Relaxed structures from a DFT study of an adlayer of SiH3 on Si-terminated NiSi2(111)

They can include metastable forms and reference structures, such as a clean host or a free molecule. Learned potentials proposed many of the starting structures, and made any amorphous part.

A slab (H21Ni36Si79), relaxed in rev-vdW-DF2 with the first 54 atoms held:
136
Lattice="11.5344 0 0 -5.7672 9.9891 0 0 0 27.5" pbc="T T F"
Si 0 2.22 6
Si 3.845 2.22 6
Si 7.69 2.22 6
Si -1.922 5.55 6
Si 1.922 5.55 6
Si 5.767 5.55 6
Si -3.845 8.879 6
Si 0 8.879 6
Si 3.845 8.879 6
Ni 1.922 1.11 6.785
Ni 5.767 1.11 6.785
Ni 9.612 1.11 6.785
Ni 0 4.44 6.785
Ni 3.845 4.44 6.785
Ni 7.69 4.44 6.785
Ni -1.922 7.769 6.785
Ni 1.922 7.769 6.785
Ni 5.767 7.769 6.785
Si 0 0 7.57
Si 3.845 0 7.57
Si 7.69 0 7.57
Si -1.922 3.33 7.57
Si 1.922 3.33 7.57
Si 5.767 3.33 7.57
Si -3.845 6.659 7.57
Si 0 6.659 7.57
Si 3.845 6.659 7.57
Si 1.922 1.11 9.139
Si 5.767 1.11 9.139
Si 9.612 1.11 9.139
Si 0 4.44 9.139
Si 3.845 4.44 9.139
Si 7.69 4.44 9.139
Si -1.922 7.769 9.139
Si 1.922 7.769 9.139
Si 5.767 7.769 9.139
Ni 0 0 9.924
Ni 3.845 0 9.924
Ni 7.69 0 9.924
Ni -1.922 3.33 9.924
Ni 1.922 3.33 9.924
Ni 5.767 3.33 9.924
Ni -3.845 6.659 9.924
Ni 0 6.659 9.924
Ni 3.845 6.659 9.924
Si 0 2.22 10.709
Si 3.845 2.22 10.709
Si 7.69 2.22 10.709
Si -1.922 5.55 10.709
Si 1.922 5.55 10.709
Si 5.767 5.55 10.709
Si -3.845 8.879 10.709
Si 0 8.879 10.709
Si 3.845 8.879 10.709
Si -1.885 3.314 12.274
Si 1.967 3.319 12.285
Si 5.79 3.312 12.298
Si -3.821 6.628 12.286
Si 0.038 6.647 12.287
Si 3.877 6.646 12.296
Si -5.74 9.967 12.276
Si -1.902 9.968 12.289
Si 1.944 9.983 12.286
Ni 0.048 2.201 13.015
Ni 7.728 2.215 13.037
Ni -1.879 5.53 13.029
Ni -3.825 8.843 13.035
Ni 0.024 8.867 13.047
Ni 3.865 8.874 13.04
Ni 3.873 2.191 13.073
Ni 1.961 5.537 13.065
Ni 5.791 5.525 13.074
Si 1.951 1.077 13.81
Si 5.819 1.101 13.818
Si 9.655 1.105 13.804
Si 0.043 4.41 13.805
Si 7.729 4.428 13.823
Si -1.892 7.745 13.79
Si 5.778 7.749 13.824
Si 1.956 7.758 13.822
Si 3.875 4.413 13.857
Si 0.1 2.191 15.406
Si -1.828 5.519 15.436
Si -3.827 8.801 15.449
Si 3.899 2.189 15.524
Si 7.756 2.209 15.462
Si 5.819 5.509 15.529
Si 1.996 5.555 15.514
Si 0.018 8.882 15.484
Si 3.854 8.873 15.465
Ni -1.884 7.729 16.046
Ni 1.98 1.023 16.072
Ni 5.848 1.108 16.079
Ni 9.705 1.119 16.06
Ni 0.091 4.395 16.066
Ni 3.892 4.403 16.132
Ni 7.781 4.432 16.086
Ni 5.751 7.736 16.09
Ni 1.93 7.784 16.084
Si 7.766 0.012 16.939
Si -1.837 3.319 16.853
Si 1.976 3.258 16.946
Si -3.786 6.648 16.902
Si 0.039 6.636 16.889
Si -1.861 9.943 16.876
Si -5.725 9.957 16.858
Si 5.849 3.316 16.963
Si 3.858 6.65 16.98
H -1.629 5.175 19.048
Si 8.669 0.342 19.111
Si -0.361 5.969 19.11
H 4.211 9.597 19.078
Si 1.497 2.524 19.173
Si 7.175 6.953 19.16
Si -1.461 9.883 19.183
H 8.992 1.787 19.314
H 0.009 2.586 19.307
Si 6.248 3.278 19.304
H 5.988 6.067 19.349
Si 3.372 6.701 19.311
H -0.086 9.325 19.341
H 1.889 1.097 19.354
H -4.779 8.368 19.394
H 2.014 7.311 19.45
H 7.473 4.065 19.634
H 0.731 5.067 19.569
H 6.515 1.869 19.704
H 4.259 1.256 19.784
H 3.333 5.314 19.857
H -2.428 9.011 19.913
H 5.09 3.773 20.107
H -0.51 7.071 20.106
H 4.294 7.523 20.142
H -3.326 6.566 20.166
H 2.145 3.318 20.261
H 2.092 9.831 20.267

A slab (H21Ni36Si79), relaxed in rev-vdW-DF2 with the first 54 atoms held:
136
Lattice="11.5344 0 0 -5.7672 9.9891 0 0 0 27.5" pbc="T T F"
Si 0 2.22 6
Si 3.845 2.22 6
Si 7.69 2.22 6
Si -1.922 5.55 6
Si 1.922 5.55 6
Si 5.767 5.55 6
Si -3.845 8.879 6
Si 0 8.879 6
Si 3.845 8.879 6
Ni 1.922 1.11 6.785
Ni 5.767 1.11 6.785
Ni 9.612 1.11 6.785
Ni 0 4.44 6.785
Ni 3.845 4.44 6.785
Ni 7.69 4.44 6.785
Ni -1.922 7.769 6.785
Ni 1.922 7.769 6.785
Ni 5.767 7.769 6.785
Si 0 0 7.57
Si 3.845 0 7.57
Si 7.69 0 7.57
Si -1.922 3.33 7.57
Si 1.922 3.33 7.57
Si 5.767 3.33 7.57
Si -3.845 6.659 7.57
Si 0 6.659 7.57
Si 3.845 6.659 7.57
Si 1.922 1.11 9.139
Si 5.767 1.11 9.139
Si 9.612 1.11 9.139
Si 0 4.44 9.139
Si 3.845 4.44 9.139
Si 7.69 4.44 9.139
Si -1.922 7.769 9.139
Si 1.922 7.769 9.139
Si 5.767 7.769 9.139
Ni 0 0 9.924
Ni 3.845 0 9.924
Ni 7.69 0 9.924
Ni -1.922 3.33 9.924
Ni 1.922 3.33 9.924
Ni 5.767 3.33 9.924
Ni -3.845 6.659 9.924
Ni 0 6.659 9.924
Ni 3.845 6.659 9.924
Si 0 2.22 10.709
Si 3.845 2.22 10.709
Si 7.69 2.22 10.709
Si -1.922 5.55 10.709
Si 1.922 5.55 10.709
Si 5.767 5.55 10.709
Si -3.845 8.879 10.709
Si 0 8.879 10.709
Si 3.845 8.879 10.709
Si -1.898 3.289 12.284
Si 1.953 3.31 12.278
Si 5.8 3.331 12.284
Si -3.816 6.642 12.284
Si 0.011 6.632 12.286
Si 3.855 6.656 12.286
Si -5.725 9.96 12.285
Si -1.872 9.979 12.285
Si 1.951 9.968 12.299
Ni 0.043 2.183 13.032
Ni 3.89 2.219 13.032
Ni -1.909 5.497 13.041
Ni 1.932 5.527 13.032
Ni 5.778 5.561 13.04
Ni -3.78 8.865 13.042
Ni 7.706 2.198 13.066
Ni 0.038 8.844 13.068
Ni 3.882 8.873 13.066
Si 1.976 1.09 13.814
Si 5.788 1.079 13.823
Si 9.646 1.106 13.823
Si 0.021 4.402 13.815
Si 3.869 4.437 13.814
Si 7.686 4.421 13.823
Si -1.877 7.716 13.824
Si 1.969 7.74 13.823
Si 5.819 7.778 13.824
Si 0.076 2.136 15.438
Si 3.923 2.243 15.438
Si 1.907 5.521 15.442
Si 7.712 2.192 15.513
Si -1.907 5.438 15.455
Si 5.763 5.59 15.455
Si 0.056 8.826 15.516
Si -3.714 8.858 15.456
Si 3.905 8.869 15.514
Ni 2.045 1.09 16.077
Ni 5.792 1.058 16.087
Ni 9.65 1.111 16.088
Ni 0.019 4.338 16.077
Ni 7.633 4.421 16.089
Ni 3.847 4.471 16.078
Ni -1.835 7.642 16.091
Ni 1.999 7.731 16.087
Ni 5.874 7.824 16.091
Si 0.087 0.03 16.916
Si 1.968 3.302 16.864
Si 5.744 3.302 16.917
Si 9.606 3.313 16.947
Si -3.8 6.63 16.864
Si 0.077 6.566 16.918
Si 3.927 6.668 16.944
Si -1.861 9.908 16.943
Si 1.971 9.957 16.914
H 3.618 2.251 18.847
H 0.22 2.399 18.848
H 2.047 5.265 18.852
Si 0.152 0.922 19.101
Si 4.928 2.936 19.102
Si 8.969 3.985 19.133
H -2.447 5.478 19.148
Si 0.804 6.064 19.105
Si 4.81 6.892 19.135
Si -2.128 9.037 19.134
H 6.051 6.055 19.163
H -3.479 8.391 19.156
Si 1.956 9.97 19.261
H 7.536 3.656 19.383
H -1.123 7.962 19.385
H 5.225 8.303 19.383
H 8.1 1.332 19.767
H 2.929 8.972 19.788
H 0.597 9.63 19.771
H 1.368 0.544 19.875
H 10.487 0.633 19.936
H 4.638 4.184 19.862
H -0.133 5.2 19.878
H 1.153 7.247 19.944
H 5.777 2.055 19.953
H 3.737 0.05 20.24
H -1.749 3.405 20.245
H 3.895 6.473 20.242

A slab (H21Ni36Si79), relaxed in rev-vdW-DF2 with the first 54 atoms held:
136
Lattice="11.5344 0 0 -5.7672 9.9891 0 0 0 27.5" pbc="T T F"
Si 0 2.22 6
Si 3.845 2.22 6
Si 7.69 2.22 6
Si -1.922 5.55 6
Si 1.922 5.55 6
Si 5.767 5.55 6
Si -3.845 8.879 6
Si 0 8.879 6
Si 3.845 8.879 6
Ni 1.922 1.11 6.785
Ni 5.767 1.11 6.785
Ni 9.612 1.11 6.785
Ni 0 4.44 6.785
Ni 3.845 4.44 6.785
Ni 7.69 4.44 6.785
Ni -1.922 7.769 6.785
Ni 1.922 7.769 6.785
Ni 5.767 7.769 6.785
Si 0 0 7.57
Si 3.845 0 7.57
Si 7.69 0 7.57
Si -1.922 3.33 7.57
Si 1.922 3.33 7.57
Si 5.767 3.33 7.57
Si -3.845 6.659 7.57
Si 0 6.659 7.57
Si 3.845 6.659 7.57
Si 1.922 1.11 9.139
Si 5.767 1.11 9.139
Si 9.612 1.11 9.139
Si 0 4.44 9.139
Si 3.845 4.44 9.139
Si 7.69 4.44 9.139
Si -1.922 7.769 9.139
Si 1.922 7.769 9.139
Si 5.767 7.769 9.139
Ni 0 0 9.924
Ni 3.845 0 9.924
Ni 7.69 0 9.924
Ni -1.922 3.33 9.924
Ni 1.922 3.33 9.924
Ni 5.767 3.33 9.924
Ni -3.845 6.659 9.924
Ni 0 6.659 9.924
Ni 3.845 6.659 9.924
Si 0 2.22 10.709
Si 3.845 2.22 10.709
Si 7.69 2.22 10.709
Si -1.922 5.55 10.709
Si 1.922 5.55 10.709
Si 5.767 5.55 10.709
Si -3.845 8.879 10.709
Si 0 8.879 10.709
Si 3.845 8.879 10.709
Si -1.878 3.326 12.287
Si 1.958 3.296 12.287
Si 5.809 3.304 12.285
Si -3.818 6.646 12.274
Si 3.87 6.63 12.275
Si 0.038 6.657 12.283
Si -1.898 9.973 12.294
Si 1.949 9.979 12.295
Si 5.775 9.968 12.287
Ni 1.952 5.511 13.024
Ni 5.802 5.523 13.024
Ni -1.881 5.556 13.031
Ni 3.856 8.838 13.048
Ni -3.839 8.862 13.033
Ni 0.033 2.197 13.061
Ni 3.894 2.198 13.072
Ni 7.749 2.217 13.054
Ni 0.028 8.877 13.07
Si 1.963 1.086 13.812
Si 5.829 1.103 13.846
Si 9.651 1.067 13.815
Si 0.029 4.422 13.8
Si 3.884 4.424 13.815
Si 7.733 4.436 13.809
Si 1.935 7.726 13.825
Si 5.788 7.736 13.827
Si -1.901 7.772 13.815
Si 1.963 5.468 15.437
Si 5.821 5.487 15.416
Si -1.853 5.585 15.439
Si -3.858 8.867 15.443
Si 0.047 2.184 15.506
Si 3.938 2.166 15.514
Si 7.802 2.218 15.491
Si 3.844 8.807 15.467
Si 0.05 8.873 15.517
Ni 9.68 1.026 16.077
Ni 1.985 1.088 16.073
Ni 5.899 1.119 16.119
Ni 0.024 4.413 16.058
Ni 3.899 4.394 16.081
Ni 7.783 4.45 16.069
Ni 1.925 7.665 16.089
Ni 5.775 7.699 16.099
Ni -1.919 7.809 16.08
Si -1.857 3.305 16.89
Si 1.974 3.286 16.897
Si 5.86 3.346 16.947
Si -3.808 6.648 16.856
Si -0.006 6.616 16.937
Si 3.866 6.595 16.874
Si -5.719 9.929 16.907
Si -1.859 9.987 16.933
Si 1.997 9.915 16.954
H 7.893 2.074 18.994
H -2.207 5.856 18.975
Si 4.38 0.644 19.149
H 4.193 2.124 19.075
Si 9.257 2.671 19.106
H 6.362 5.529 19.134
Si -0.961 6.679 19.107
H 3.537 8.22 19.052
H -3.94 8.694 19.071
Si 2.275 9.022 19.132
Si 1.607 3.834 19.157
Si 5.687 4.19 19.176
Si -5.112 9.624 19.157
H 1.953 5.284 19.265
H 1.172 8.065 19.435
H 5.8 0.385 19.524
H 0.154 3.659 19.451
H -1.382 8.065 19.462
H 10.198 1.615 19.582
H 4.273 4.414 19.582
H 1.084 0.917 19.792
H 5.384 8.985 20.016
H 9.212 3.777 20.11
H 3.503 0.138 20.246
H 2.372 3.061 20.178
H 6.348 3.358 20.226
H -0.15 6.144 20.243
H 2.382 9.978 20.278

A slab (H21Ni36Si79), relaxed in rev-vdW-DF2 with the first 54 atoms held:
136
Lattice="11.5344 0 0 -5.7672 9.9891 0 0 0 27.5" pbc="T T F"
Si 0 2.22 6
Si 3.845 2.22 6
Si 7.69 2.22 6
Si -1.922 5.55 6
Si 1.922 5.55 6
Si 5.767 5.55 6
Si -3.845 8.879 6
Si 0 8.879 6
Si 3.845 8.879 6
Ni 1.922 1.11 6.785
Ni 5.767 1.11 6.785
Ni 9.612 1.11 6.785
Ni 0 4.44 6.785
Ni 3.845 4.44 6.785
Ni 7.69 4.44 6.785
Ni -1.922 7.769 6.785
Ni 1.922 7.769 6.785
Ni 5.767 7.769 6.785
Si 0 0 7.57
Si 3.845 0 7.57
Si 7.69 0 7.57
Si -1.922 3.33 7.57
Si 1.922 3.33 7.57
Si 5.767 3.33 7.57
Si -3.845 6.659 7.57
Si 0 6.659 7.57
Si 3.845 6.659 7.57
Si 1.922 1.11 9.139
Si 5.767 1.11 9.139
Si 9.612 1.11 9.139
Si 0 4.44 9.139
Si 3.845 4.44 9.139
Si 7.69 4.44 9.139
Si -1.922 7.769 9.139
Si 1.922 7.769 9.139
Si 5.767 7.769 9.139
Ni 0 0 9.924
Ni 3.845 0 9.924
Ni 7.69 0 9.924
Ni -1.922 3.33 9.924
Ni 1.922 3.33 9.924
Ni 5.767 3.33 9.924
Ni -3.845 6.659 9.924
Ni 0 6.659 9.924
Ni 3.845 6.659 9.924
Si 0 2.22 10.709
Si 3.845 2.22 10.709
Si 7.69 2.22 10.709
Si -1.922 5.55 10.709
Si 1.922 5.55 10.709
Si 5.767 5.55 10.709
Si -3.845 8.879 10.709
Si 0 8.879 10.709
Si 3.845 8.879 10.709
Si -1.897 3.302 12.285
Si 1.951 3.306 12.279
Si 5.795 3.325 12.287
Si -3.815 6.643 12.285
Si 0.017 6.635 12.287
Si 3.858 6.648 12.286
Si -5.731 9.963 12.285
Si -1.878 9.976 12.286
Si 1.951 9.973 12.298
Ni 0.036 2.188 13.031
Ni 3.882 2.209 13.038
Ni -1.904 5.513 13.047
Ni 1.937 5.521 13.029
Ni 5.784 5.552 13.041
Ni -3.791 8.866 13.041
Ni 7.71 2.206 13.059
Ni 0.037 8.851 13.062
Ni 3.877 8.865 13.061
Si 1.965 1.091 13.815
Si 5.79 1.087 13.821
Si 9.643 1.1 13.809
Si 0.021 4.407 13.815
Si 3.873 4.429 13.812
Si 7.697 4.425 13.835
Si -1.882 7.73 13.828
Si 1.962 7.732 13.818
Si 5.812 7.767 13.821
Si 0.061 2.146 15.448
Si 3.908 2.215 15.467
Si 7.717 2.215 15.509
Si -1.886 5.477 15.472
Si 1.928 5.5 15.453
Si 5.778 5.566 15.461
Si 0.074 8.838 15.507
Si -3.733 8.855 15.455
Si 3.897 8.86 15.503
Ni 2.004 1.082 16.077
Ni 5.809 1.071 16.08
Ni 9.64 1.102 16.065
Ni 0.031 4.35 16.073
Ni 3.866 4.438 16.07
Ni 7.668 4.433 16.105
Ni -1.836 7.691 16.097
Ni 1.988 7.711 16.077
Ni 5.858 7.797 16.086
Si -1.894 3.305 16.931
Si 1.964 3.297 16.901
Si -3.794 6.644 16.885
Si 0.067 6.585 16.928
Si 3.908 6.644 16.911
Si -1.854 9.938 16.917
Si -5.699 9.986 16.912
Si 1.979 9.966 16.904
Si 5.766 3.306 16.954
H 6.017 5.87 19.009
Si -0.26 0.723 19.134
H 0.229 2.138 19.108
Si 4.749 6.66 19.111
H -3.625 8.644 19.063
H 7.694 2.735 19.192
Si 5.159 2.969 19.237
Si 8.923 3.584 19.17
Si 0.185 6.034 19.232
Si 1.774 9.44 19.18
Si -2.509 9.639 19.162
H 3.673 3.16 19.287
H 0.457 8.746 19.252
H 9.817 0.718 19.446
H -0.149 4.587 19.381
H 8.541 5.012 19.407
H 5.457 1.559 19.628
H 5.118 8.028 19.57
H 2.826 8.469 19.588
H 2.741 0.929 19.73
H 1.588 6.21 19.708
H 3.854 6.027 20.129
H -0.753 6.814 20.093
H -1.478 9.088 20.085
H 7.536 0.583 20.15
H 5.776 3.873 20.249
H -5.334 9.986 20.236
H -1.745 3.131 20.298

A slab (H24Ni36Si80), relaxed in rev-vdW-DF2 with the first 54 atoms held:
140
Lattice="11.5344 0 0 -5.7672 9.9891 0 0 0 27.5" pbc="T T F"
Si 0 2.22 6
Si 3.845 2.22 6
Si 7.69 2.22 6
Si -1.922 5.55 6
Si 1.922 5.55 6
Si 5.767 5.55 6
Si -3.845 8.879 6
Si 0 8.879 6
Si 3.845 8.879 6
Ni 1.922 1.11 6.785
Ni 5.767 1.11 6.785
Ni 9.612 1.11 6.785
Ni 0 4.44 6.785
Ni 3.845 4.44 6.785
Ni 7.69 4.44 6.785
Ni -1.922 7.769 6.785
Ni 1.922 7.769 6.785
Ni 5.767 7.769 6.785
Si 0 0 7.57
Si 3.845 0 7.57
Si 7.69 0 7.57
Si -1.922 3.33 7.57
Si 1.922 3.33 7.57
Si 5.767 3.33 7.57
Si -3.845 6.659 7.57
Si 0 6.659 7.57
Si 3.845 6.659 7.57
Si 1.922 1.11 9.139
Si 5.767 1.11 9.139
Si 9.612 1.11 9.139
Si 0 4.44 9.139
Si 3.845 4.44 9.139
Si 7.69 4.44 9.139
Si -1.922 7.769 9.139
Si 1.922 7.769 9.139
Si 5.767 7.769 9.139
Ni 0 0 9.924
Ni 3.845 0 9.924
Ni 7.69 0 9.924
Ni -1.922 3.33 9.924
Ni 1.922 3.33 9.924
Ni 5.767 3.33 9.924
Ni -3.845 6.659 9.924
Ni 0 6.659 9.924
Ni 3.845 6.659 9.924
Si 0 2.22 10.709
Si 3.845 2.22 10.709
Si 7.69 2.22 10.709
Si -1.922 5.55 10.709
Si 1.922 5.55 10.709
Si 5.767 5.55 10.709
Si -3.845 8.879 10.709
Si 0 8.879 10.709
Si 3.845 8.879 10.709
Si -1.891 3.324 12.289
Si 1.951 3.313 12.275
Si 5.799 3.312 12.286
Si -3.816 6.643 12.299
Si 0.026 6.647 12.287
Si 3.877 6.635 12.287
Si -5.741 9.971 12.287
Si -1.902 9.972 12.287
Si 1.951 9.973 12.289
Ni 0.034 2.205 13.03
Ni 3.873 2.204 13.029
Ni 7.729 2.206 13.043
Ni 1.951 5.527 13.03
Ni 0.025 8.867 13.042
Ni 3.875 8.852 13.042
Ni -1.887 5.542 13.06
Ni 5.799 5.522 13.06
Ni -3.823 8.865 13.06
Si 1.956 1.096 13.812
Si 5.797 1.101 13.785
Si 9.655 1.089 13.783
Si 0.033 4.42 13.813
Si 3.873 4.419 13.812
Si 7.731 4.423 13.82
Si 1.949 7.742 13.783
Si 5.798 7.742 13.819
Si -1.894 7.759 13.821
Si 3.895 2.189 15.448
Si 0.046 2.195 15.45
Si 7.769 2.193 15.481
Si -1.86 5.546 15.508
Si 1.973 5.523 15.45
Si 5.834 5.499 15.508
Si -3.822 8.848 15.509
Si 3.879 8.826 15.479
Si 0.034 8.876 15.481
Ni 5.834 1.101 16.029
Ni 9.672 1.059 16.029
Ni 1.946 7.744 16.029
Ni 1.973 1.092 16.072
Ni 0.058 4.406 16.072
Ni 3.886 4.407 16.071
Ni 7.774 4.411 16.082
Ni 5.798 7.713 16.081
Ni -1.888 7.771 16.082
Si -1.855 3.284 16.922
Si 1.97 3.303 16.898
Si 5.837 3.283 16.873
Si 3.873 6.624 16.918
Si 0.056 6.656 16.873
Si -5.741 9.953 16.867
Si -1.866 9.984 16.923
Si 1.976 9.96 16.878
Si -3.794 6.632 16.971
Si 0.57 0.007 19.137
Si 5.499 3.759 19.135
H 5.521 5.254 19.113
H -1.505 5.424 19.121
Si -0.2 6.155 19.14
H -3.909 9.236 19.13
Si 4.101 0.458 19.241
Si -1.592 2.87 19.242
Si 3.356 6.603 19.232
Si 1.953 9.97 19.233
H 5.388 1.194 19.389
H 9.928 1.387 19.389
Si -3.808 6.636 19.351
H 2.077 7.356 19.367
H 0.874 1.381 19.61
H 4.147 3.346 19.59
H 0.831 5.198 19.615
H 3.043 1.39 19.707
H 7.539 1.371 19.729
H -0.26 3.315 19.726
H 3.071 5.227 19.715
H 0.832 9.128 19.728
H 3.232 9.431 19.767
H 7.911 5.258 19.876
H 6.438 7.162 19.873
H -2.709 7.486 19.881
H 6.535 3.286 20.096
H 8.873 3.432 20.113
H 4.37 7.248 20.111
H -0.316 7.301 20.085
H -1.616 9.249 20.125
H 5.396 9.322 20.074

A slab (H24Ni36Si80), relaxed in rev-vdW-DF2 with the first 54 atoms held:
140
Lattice="11.5344 0 0 -5.7672 9.9891 0 0 0 27.5" pbc="T T F"
Si 0 2.22 6
Si 3.845 2.22 6
Si 7.69 2.22 6
Si -1.922 5.55 6
Si 1.922 5.55 6
Si 5.767 5.55 6
Si -3.845 8.879 6
Si 0 8.879 6
Si 3.845 8.879 6
Ni 1.922 1.11 6.785
Ni 5.767 1.11 6.785
Ni 9.612 1.11 6.785
Ni 0 4.44 6.785
Ni 3.845 4.44 6.785
Ni 7.69 4.44 6.785
Ni -1.922 7.769 6.785
Ni 1.922 7.769 6.785
Ni 5.767 7.769 6.785
Si 0 0 7.57
Si 3.845 0 7.57
Si 7.69 0 7.57
Si -1.922 3.33 7.57
Si 1.922 3.33 7.57
Si 5.767 3.33 7.57
Si -3.845 6.659 7.57
Si 0 6.659 7.57
Si 3.845 6.659 7.57
Si 1.922 1.11 9.139
Si 5.767 1.11 9.139
Si 9.612 1.11 9.139
Si 0 4.44 9.139
Si 3.845 4.44 9.139
Si 7.69 4.44 9.139
Si -1.922 7.769 9.139
Si 1.922 7.769 9.139
Si 5.767 7.769 9.139
Ni 0 0 9.924
Ni 3.845 0 9.924
Ni 7.69 0 9.924
Ni -1.922 3.33 9.924
Ni 1.922 3.33 9.924
Ni 5.767 3.33 9.924
Ni -3.845 6.659 9.924
Ni 0 6.659 9.924
Ni 3.845 6.659 9.924
Si 0 2.22 10.709
Si 3.845 2.22 10.709
Si 7.69 2.22 10.709
Si -1.922 5.55 10.709
Si 1.922 5.55 10.709
Si 5.767 5.55 10.709
Si -3.845 8.879 10.709
Si 0 8.879 10.709
Si 3.845 8.879 10.709
Si -1.893 3.325 12.277
Si 1.953 3.306 12.286
Si 5.785 3.318 12.288
Si -3.82 6.643 12.288
Si 0.045 6.643 12.285
Si 3.876 6.646 12.295
Si -5.742 9.973 12.285
Si -1.894 9.961 12.287
Si 1.951 9.985 12.286
Ni 0.023 2.203 13.031
Ni 3.87 2.183 13.042
Ni 7.718 2.225 13.029
Ni -1.881 5.547 13.027
Ni -3.82 8.859 13.047
Ni 0.04 8.859 13.05
Ni 1.966 5.517 13.058
Ni 5.793 5.533 13.059
Ni 3.868 8.873 13.053
Si 1.938 1.092 13.809
Si 5.81 1.095 13.79
Si 9.635 1.101 13.815
Si 0.032 4.42 13.805
Si 3.886 4.401 13.829
Si 7.731 4.441 13.811
Si 1.959 7.739 13.813
Si -1.892 7.757 13.801
Si 5.791 7.753 13.814
Si 7.721 2.246 15.44
Si -1.84 5.556 15.439
Si 3.887 2.14 15.473
Si 0.041 2.201 15.451
Si 2.02 5.492 15.497
Si 5.815 5.526 15.506
Si -3.812 8.844 15.49
Si 0.081 8.842 15.48
Si 3.889 8.882 15.49
Ni 5.836 1.077 16.041
Ni 1.936 1.077 16.066
Ni 9.628 1.125 16.076
Ni 3.924 4.346 16.094
Ni 0.06 4.423 16.062
Ni 7.774 4.463 16.071
Ni 1.992 7.709 16.075
Ni -1.873 7.77 16.056
Ni 5.79 7.757 16.072
Si 0.024 0.001 16.942
Si -1.869 3.336 16.876
Si 1.976 3.296 16.918
Si 5.855 3.285 16.916
Si -3.783 6.646 16.912
Si 0.061 6.634 16.902
Si 3.913 6.618 16.937
Si -1.866 9.959 16.883
Si 1.987 9.971 16.88
H 3.936 2.208 18.882
H 0.046 9.024 18.903
H 8.015 2.513 18.984
Si 3.569 0.771 19.064
H 0.218 2.132 19.087
Si 1.141 3.307 19.127
Si 6.729 3.273 19.109
H -1.702 5.422 19.121
Si -0.806 6.622 19.106
Si 1.486 9.356 19.084
Si 10.753 0.045 19.181
H 2.18 5.527 19.162
Si 3.622 5.92 19.178
Si 7.294 7.173 19.163
H -4.003 8.644 19.21
H 4.21 8.76 19.21
H -1.657 7.831 19.306
H 9.781 1.151 19.418
H 0.27 4.468 19.417
H 5.843 6.935 19.398
H 2.14 0.707 19.464
H 4.431 4.694 19.451
H 7.069 4.652 19.552
H 2.154 8.121 19.564
H 7.363 0.419 20.137
H 4.385 0.201 20.177
H 5.887 2.639 20.169
H 0.156 6.564 20.247
H 2.094 3.149 20.266
H -3.505 6.54 20.294
H 3.803 6.861 20.322
H -5.577 9.988 20.314
